Relaxed structures: Fm-3m BaF2(111) on C2/c BiVO4(010)

5 cells of BaF2(111) on 3 of BiVO4(010), with [1-21] along [102]; the film is strained by −0.3% and −4.0% in the plane and +2.1% along its normal. The learned potential PET-MAD placed the film on the substrate, for up to three pairs of terminations. DFT then relaxed up to 6 Å on each side of the interface, with the rest of the substrate held and the rest of the film rigid, and the same atoms of each slab alone.

The interface (30 Ba, 24 Bi, 60 F, 96 O and 24 V atoms), relaxed in r2SCAN+rVV10:
234
Lattice="5.112 5.1177 0 -10.2192 5.1177 0 0 0 57.6" pbc="T T F"
O -4.593 3.979 7.027
O 0.517 3.979 7.027
O -8.202 6.263 7.022
O -3.092 6.263 7.022
O 2.019 6.263 7.022
O -4.592 9.097 7.027
Bi -1.269 2.562 7.998
V -8.943 5.119 7.965
V -3.833 5.119 7.965
V 1.277 5.119 7.965
Bi -6.378 7.68 7.998
Bi -1.268 7.68 7.998
O -0.035 0.831 8.87
O -7.614 4.291 8.851
O -2.504 4.291 8.851
O 2.606 4.291 8.851
O -5.144 5.949 8.87
O -0.033 5.949 8.87
O -2.525 1.801 9.81
O -5.131 3.322 9.803
O -0.02 3.321 9.803
O -7.634 6.919 9.81
O -2.524 6.919 9.81
O -5.129 8.439 9.803
V -3.831 2.558 10.706
V 1.279 2.558 10.706
Bi -6.384 5.117 10.708
Bi -1.274 5.117 10.708
Bi 3.837 5.117 10.708
V -3.83 7.675 10.706
O -3.151 3.794 11.645
O 1.96 3.794 11.645
O -3.149 8.912 11.645
O 0.594 1.327 11.651
O -4.515 6.445 11.651
O 0.595 6.445 11.651
O -1.99 1.288 12.753
O -5.674 3.829 12.753
O -0.564 3.829 12.753
O -7.099 6.406 12.753
O -1.988 6.406 12.753
O -5.672 8.947 12.753
V -1.277 2.559 13.675
Bi -8.942 5.118 13.67
Bi -3.831 5.118 13.67
Bi 1.279 5.118 13.67
V -6.386 7.677 13.675
V -1.275 7.677 13.675
O 0 1.835 14.591
O -2.554 3.282 14.591
O 2.557 3.282 14.591
O -5.109 6.953 14.591
O 0.002 6.953 14.591
O -2.552 8.4 14.591
O -5.109 4.394 15.63
O 0.001 4.394 15.63
O -7.663 5.841 15.63
O -2.553 5.841 15.63
O 2.557 5.841 15.63
O -5.108 9.512 15.63
V -6.386 5.118 16.546
V -1.276 5.118 16.546
V 3.834 5.118 16.546
Bi -3.832 2.559 16.551
Bi 1.278 2.559 16.551
Bi -3.83 7.677 16.551
O -0.564 1.271 17.468
O -7.1 3.847 17.468
O -1.989 3.847 17.468
O 3.121 3.847 17.468
O -5.673 6.388 17.468
O -0.563 6.388 17.468
O -4.544 3.847 18.535
O 0.566 3.847 18.535
O -8.228 6.388 18.535
O -3.118 6.388 18.535
O 1.992 6.388 18.535
O -4.543 8.965 18.535
Bi -1.277 2.559 19.452
V -8.942 5.118 19.457
V -3.831 5.118 19.457
V 1.279 5.118 19.457
Bi -6.386 7.677 19.452
Bi -1.275 7.677 19.452
O 0.001 0.724 20.373
O -7.665 4.394 20.373
O -2.554 4.394 20.373
O 2.556 4.394 20.373
O -5.108 5.841 20.373
O 0.002 5.841 20.373
O -2.555 1.835 21.412
O -5.109 3.282 21.412
O 0.001 3.282 21.412
O -7.664 6.953 21.412
O -2.553 6.953 21.412
O -5.107 8.4 21.412
V -3.832 2.559 22.328
V 1.278 2.559 22.328
Bi -6.386 5.118 22.333
Bi -1.276 5.118 22.333
Bi 3.834 5.118 22.333
V -3.83 7.676 22.328
O 0.565 1.288 23.25
O -3.119 3.83 23.25
O 1.992 3.83 23.25
O -4.543 6.406 23.25
O 0.567 6.406 23.25
O -3.117 8.947 23.25
O -1.967 1.341 24.288
O -0.538 3.829 24.316
O -7.09 6.429 24.303
O -5.682 8.953 24.337
O -5.727 3.807 24.39
O -2 6.408 24.358
V -1.25 2.575 25.232
Bi -8.933 5.114 25.229
V -6.382 7.671 25.234
Bi -3.844 5.061 25.298
Bi 1.313 5.177 25.257
V -1.298 7.646 25.302
O 0.03 1.794 26.133
O -2.516 3.322 26.136
O -5.115 6.931 26.143
O 2.551 3.282 26.158
O -0.005 6.938 26.17
O -2.593 8.385 26.254
O 0.145 4.364 27.115
O 2.65 5.936 27.142
O -7.657 5.889 27.174
O -2.531 5.861 27.18
O -5 9.427 27.174
O -5.095 4.379 27.313
Bi 1.317 2.553 27.974
V -1.178 5.13 28.004
V 3.846 5.065 28.038
Bi -3.858 7.717 28.008
V -6.486 5.032 28.168
Bi -3.741 2.628 28.257
O 3.002 3.819 28.84
O -1.796 3.85 28.924
O -7.402 3.846 29.036
O -0.467 6.302 28.976
O -0.571 0.921 29.181
O -6.034 6.142 29.303
F -4.543 3.86 29.975
F 2.041 6.597 30.286
F -4.751 8.419 30.433
F 1.231 2.485 30.52
F -1.961 5.425 31.235
Ba -8.38 5.173 31.393
Ba -1.223 3.043 31.487
Ba 3.01 4.115 31.465
Ba -4.292 6.062 31.566
Ba -0.197 7.087 31.642
F 0.661 4.747 32.447
F -6.644 6.831 32.445
F -2.547 8.004 32.427
F -0.425 0.7 32.457
F -3.614 3.671 32.618
F -8.351 5.114 34.146
F -1.177 3.032 34.192
F 2.934 4.069 34.186
F -4.277 6.131 34.197
F -0.197 7.113 34.283
Ba 0.541 4.755 35.144
Ba -2.548 7.859 35.144
Ba -0.485 0.679 35.154
Ba -3.548 3.745 35.187
Ba -6.637 6.818 35.151
F 1.231 2.404 36.104
F -5.923 4.451 36.104
F -1.834 5.474 36.104
F 2.255 6.498 36.104
F -4.899 8.545 36.104
F -0.505 0.664 37.853
F -3.57 3.735 37.853
F 0.519 4.758 37.853
F -6.635 6.806 37.853
F -2.547 7.829 37.853
Ba 1.215 2.387 38.792
Ba -5.939 4.434 38.792
Ba -1.85 5.458 38.792
Ba 2.238 6.481 38.792
Ba -4.915 8.528 38.792
F -1.154 3.086 39.731
F 2.935 4.11 39.731
F -8.308 5.133 39.731
F -4.219 6.157 39.731
F -0.13 7.18 39.731
F 1.199 2.37 41.48
F -5.955 4.417 41.48
F -1.866 5.441 41.48
F 2.223 6.464 41.48
F -4.931 8.511 41.48
Ba -1.17 3.07 42.419
Ba 2.919 4.093 42.419
Ba -8.324 5.117 42.419
Ba -4.235 6.14 42.419
Ba -0.146 7.164 42.419
F -0.473 0.698 43.358
F -3.538 3.768 43.358
F 0.55 4.792 43.358
F -6.604 6.839 43.358
F -2.515 7.863 43.358
F -1.185 3.053 45.107
F 2.903 4.076 45.107
F -8.339 5.1 45.107
F -4.251 6.123 45.107
F -0.162 7.147 45.107
Ba -0.487 0.686 46.058
Ba -3.552 3.756 46.058
Ba 0.536 4.78 46.058
Ba -6.618 6.827 46.058
Ba -2.529 7.851 46.058
F 1.24 2.414 47.014
F -5.914 4.461 47.014
F -1.825 5.485 47.014
F 2.264 6.508 47.014
F -4.89 8.556 47.014
F -0.496 0.673 48.721
F -3.561 3.744 48.721
F 0.528 4.767 48.721
F -6.626 6.814 48.721
F -2.538 7.838 48.721
Ba 1.224 2.396 49.681
Ba -5.93 4.443 49.681
Ba -1.841 5.467 49.681
Ba 2.248 6.49 49.681
Ba -4.906 8.537 49.681
F -1.143 3.097 50.572
F 2.945 4.12 50.572
F -8.297 5.144 50.572
F -4.209 6.167 50.572
F -0.12 7.191 50.572

The strained slab of Fm-3m BaF2(111) alone (30 Ba and 60 F atoms), relaxed in r2SCAN+rVV10:
90
Lattice="5.112 5.1177 0 -10.2192 5.1177 0 0 0 33.6" pbc="T T F"
F 1.191 2.357 6.836
F -5.963 4.404 6.839
F -1.875 5.429 6.835
F 2.214 6.451 6.838
F -4.94 8.499 6.837
Ba -1.181 3.055 7.724
Ba 2.908 4.079 7.728
Ba -8.335 5.102 7.727
Ba -4.246 6.126 7.725
Ba -0.158 7.149 7.73
F -0.481 0.685 8.685
F -3.546 3.756 8.686
F 0.542 4.779 8.685
F -6.611 6.827 8.685
F -2.523 7.851 8.686
F -1.191 3.044 10.392
F 2.897 4.068 10.392
F -8.346 5.092 10.391
F -4.258 6.115 10.392
F -0.169 7.139 10.392
Ba -0.493 0.677 11.348
Ba -3.556 3.747 11.349
Ba 0.531 4.77 11.35
Ba -6.622 6.816 11.349
Ba -2.535 7.842 11.349
F 1.234 2.406 12.298
F -5.92 4.453 12.298
F -1.831 5.477 12.298
F 2.258 6.5 12.298
F -4.896 8.547 12.298
F -0.502 0.667 14.047
F -3.567 3.737 14.047
F 0.522 4.761 14.047
F -6.632 6.808 14.047
F -2.543 7.832 14.047
Ba 1.218 2.389 14.986
Ba -5.936 4.437 14.986
Ba -1.847 5.46 14.986
Ba 2.241 6.484 14.986
Ba -4.912 8.531 14.986
F -1.15 3.088 15.925
F 2.938 4.112 15.925
F -8.304 5.136 15.925
F -4.216 6.159 15.925
F -0.127 7.183 15.925
F 1.202 2.373 17.674
F -5.951 4.42 17.674
F -1.863 5.443 17.674
F 2.226 6.467 17.674
F -4.928 8.514 17.674
Ba -1.167 3.072 18.613
Ba 2.922 4.095 18.613
Ba -8.32 5.119 18.613
Ba -4.232 6.143 18.613
Ba -0.143 7.166 18.613
F -0.47 0.7 19.552
F -3.535 3.771 19.552
F 0.554 4.794 19.552
F -6.6 6.841 19.552
F -2.512 7.865 19.552
F -1.182 3.055 21.3
F 2.906 4.079 21.3
F -8.336 5.102 21.3
F -4.247 6.126 21.3
F -0.159 7.149 21.3
Ba -0.484 0.688 22.252
Ba -3.549 3.759 22.252
Ba 0.539 4.782 22.252
Ba -6.615 6.83 22.252
Ba -2.526 7.853 22.252
F 1.243 2.417 23.208
F -5.911 4.464 23.208
F -1.822 5.487 23.208
F 2.267 6.511 23.208
F -4.887 8.558 23.208
F -0.493 0.675 24.915
F -3.558 3.746 24.915
F 0.531 4.769 24.915
F -6.623 6.816 24.915
F -2.534 7.84 24.915
Ba 1.227 2.398 25.875
Ba -5.927 4.445 25.875
Ba -1.838 5.469 25.875
Ba 2.251 6.492 25.875
Ba -4.903 8.54 25.875
F -1.14 3.099 26.765
F 2.948 4.122 26.765
F -8.294 5.146 26.765
F -4.206 6.17 26.765
F -0.117 7.193 26.765

The interface (30 Ba, 24 Bi, 60 F, 96 O and 24 V atoms), relaxed in r2SCAN+rVV10:
234
Lattice="5.112 5.1177 0 -10.2192 5.1177 0 0 0 57.6" pbc="T T F"
O -2.704 1.825 6.99
O -4.987 3.328 7.02
O 0.123 3.328 7.02
O -7.813 6.943 6.99
O -2.702 6.943 6.99
O -4.986 8.445 7.02
V -3.836 2.559 7.946
V 1.275 2.559 7.946
V -3.834 7.677 7.946
Bi -6.378 5.098 7.977
Bi -1.267 5.098 7.977
Bi 3.843 5.098 7.977
O 0.452 1.229 8.832
O -3 3.873 8.843
O 2.111 3.873 8.843
O -4.657 6.346 8.832
O 0.453 6.346 8.832
O -2.998 8.99 8.843
O -2.035 1.259 9.788
O -5.629 3.86 9.789
O -0.518 3.86 9.789
O -7.144 6.377 9.788
O -2.034 6.377 9.788
O -5.627 8.977 9.789
V -1.28 2.558 10.688
Bi -8.939 5.119 10.692
Bi -3.829 5.119 10.692
Bi 1.282 5.119 10.692
V -6.389 7.675 10.688
V -1.278 7.675 10.688
O -0.042 1.871 11.628
O -2.513 3.245 11.633
O 2.597 3.245 11.633
O -5.151 6.989 11.628
O -0.04 6.989 11.628
O -2.512 8.363 11.633
O -5.109 4.394 12.72
O 0.001 4.394 12.72
O -7.663 5.841 12.72
O -2.553 5.841 12.72
O 2.557 5.841 12.72
O -5.108 9.512 12.72
Bi -3.832 2.559 13.641
Bi 1.278 2.559 13.641
V -6.386 5.118 13.636
V -1.276 5.118 13.636
V 3.834 5.118 13.636
Bi -3.83 7.677 13.641
O -0.564 1.271 14.558
O -7.1 3.847 14.558
O -1.989 3.847 14.558
O 3.121 3.847 14.558
O -5.673 6.388 14.558
O -0.563 6.388 14.558
O -4.544 3.847 15.626
O 0.566 3.847 15.626
O -8.228 6.388 15.626
O -3.118 6.388 15.626
O 1.992 6.388 15.626
O -4.543 8.965 15.626
Bi -1.277 2.559 16.543
V -8.942 5.118 16.548
V -3.831 5.118 16.548
V 1.279 5.118 16.548
Bi -6.386 7.677 16.543
Bi -1.275 7.677 16.543
O 0.001 0.724 17.463
O -7.665 4.394 17.463
O -2.554 4.394 17.463
O 2.556 4.394 17.463
O -5.108 5.841 17.463
O 0.002 5.841 17.463
O -2.555 1.835 18.502
O -5.109 3.282 18.502
O 0.001 3.282 18.502
O -7.664 6.953 18.502
O -2.553 6.953 18.502
O -5.107 8.4 18.502
V -3.832 2.559 19.418
V 1.278 2.559 19.418
Bi -6.386 5.118 19.423
Bi -1.276 5.118 19.423
Bi 3.834 5.118 19.423
V -3.83 7.676 19.418
O 0.565 1.288 20.34
O -3.119 3.83 20.34
O 1.992 3.83 20.34
O -4.543 6.406 20.34
O 0.567 6.406 20.34
O -3.117 8.947 20.34
O -1.99 1.288 21.408
O -5.674 3.829 21.408
O -0.564 3.829 21.408
O -7.099 6.406 21.408
O -1.988 6.406 21.408
O -5.672 8.947 21.408
V -1.277 2.559 22.33
Bi -8.942 5.118 22.325
Bi -3.831 5.118 22.325
Bi 1.279 5.118 22.325
V -6.386 7.677 22.33
V -1.275 7.677 22.33
O 0 1.835 23.246
O -2.554 3.282 23.246
O 2.557 3.282 23.246
O -5.109 6.953 23.246
O 0.002 6.953 23.246
O -2.552 8.4 23.246
O -5.151 4.393 24.278
O -0.044 4.408 24.31
O -7.608 5.842 24.303
O -2.562 5.803 24.343
O 2.553 5.815 24.314
O -5.085 9.55 24.314
Bi -3.859 2.583 25.231
V -6.365 5.143 25.237
V 3.82 5.097 25.21
Bi -3.825 7.687 25.19
Bi 1.292 2.563 25.313
V -1.266 5.121 25.252
O 3.103 3.799 26.088
O -7.145 3.857 26.144
O -5.617 6.434 26.102
O -0.512 6.418 26.091
O -0.663 1.235 26.216
O -1.961 3.846 26.233
O -4.576 3.997 26.99
O -8.218 6.366 27.061
O 0.595 3.83 27.248
O -2.942 6.533 27.201
O -4.649 8.917 27.214
O 1.858 6.585 27.402
V -8.921 5.136 28.049
V -3.729 5.135 27.988
Bi -1.336 7.829 27.996
Bi -1.432 2.508 28.057
Bi -6.228 7.718 28.112
V 1.388 5.035 28.21
O 2.863 4.437 28.806
O -7.624 4.408 28.917
O -2.666 4.27 28.996
O -4.878 5.842 28.952
O 0.315 0.769 29.143
O 0.411 5.335 29.511
F -5.105 8.317 30.035
F -1.789 6.994 30.069
F -2.261 1.843 30.379
F 1.783 2.672 30.771
F -5.524 4.647 31.247
Ba -4.705 2.37 31.544
Ba -0.549 3.431 31.547
Ba 3.37 4.524 31.501
Ba -7.867 5.418 31.551
Ba -3.85 6.46 31.551
F -2.895 4.131 32.438
F -0.008 1.067 32.505
F -6.162 7.259 32.515
F 1.051 5.186 32.55
F -2.155 8.13 32.591
F -4.766 2.388 34.188
F -0.671 3.412 34.196
F 3.381 4.458 34.228
F -7.875 5.454 34.218
F -3.794 6.445 34.25
Ba -0.001 1.037 35.193
Ba -3.061 4.115 35.168
Ba 1.03 5.137 35.212
Ba -6.141 7.185 35.169
Ba -2.047 8.202 35.18
F -2.366 1.745 36.13
F 1.723 2.768 36.13
F -5.431 4.815 36.13
F -1.343 5.839 36.13
F -4.408 8.909 36.13
F -0.013 1.029 37.879
F -3.079 4.099 37.879
F 1.01 5.123 37.879
F -6.144 7.17 37.879
F -2.055 8.194 37.879
Ba -2.382 1.728 38.818
Ba 1.706 2.752 38.818
Ba -5.447 4.799 38.818
Ba -1.359 5.822 38.818
Ba -4.424 8.893 38.818
F -4.751 2.427 39.757
F -0.662 3.451 39.757
F 3.426 4.474 39.757
F -7.816 5.498 39.757
F -3.727 6.521 39.757
F -2.398 1.711 41.506
F 1.691 2.735 41.506
F -5.463 4.782 41.506
F -1.375 5.805 41.506
F -4.44 8.876 41.506
Ba -4.767 2.41 42.445
Ba -0.678 3.434 42.445
Ba 3.41 4.458 42.445
Ba -7.832 5.481 42.445
Ba -3.744 6.505 42.445
F 0.019 1.062 43.384
F -3.047 4.133 43.384
F 1.042 5.157 43.384
F -6.112 7.204 43.384
F -2.023 8.227 43.384
F -0.694 3.417 45.133
F 3.395 4.441 45.133
F -7.848 5.464 45.133
F -3.759 6.488 45.133
F 0.329 7.511 45.133
Ba 0.004 1.05 46.084
Ba -3.061 4.121 46.084
Ba 1.028 5.145 46.084
Ba -6.126 7.192 46.084
Ba -2.038 8.215 46.084
F -2.357 1.755 47.04
F 1.732 2.779 47.04
F -5.422 4.826 47.04
F -1.334 5.85 47.04
F -4.399 8.92 47.04
F -0.004 1.037 48.747
F -3.07 4.108 48.747
F 1.019 5.131 48.747
F -6.135 7.179 48.747
F -2.046 8.202 48.747
Ba -2.373 1.737 49.707
Ba 1.716 2.76 49.707
Ba -5.438 4.808 49.707
Ba -1.35 5.831 49.707
Ba -4.415 8.902 49.707
F -4.741 2.438 50.597
F -0.652 3.461 50.597
F 3.437 4.485 50.597
F -7.806 5.508 50.597
F -3.717 6.532 50.597
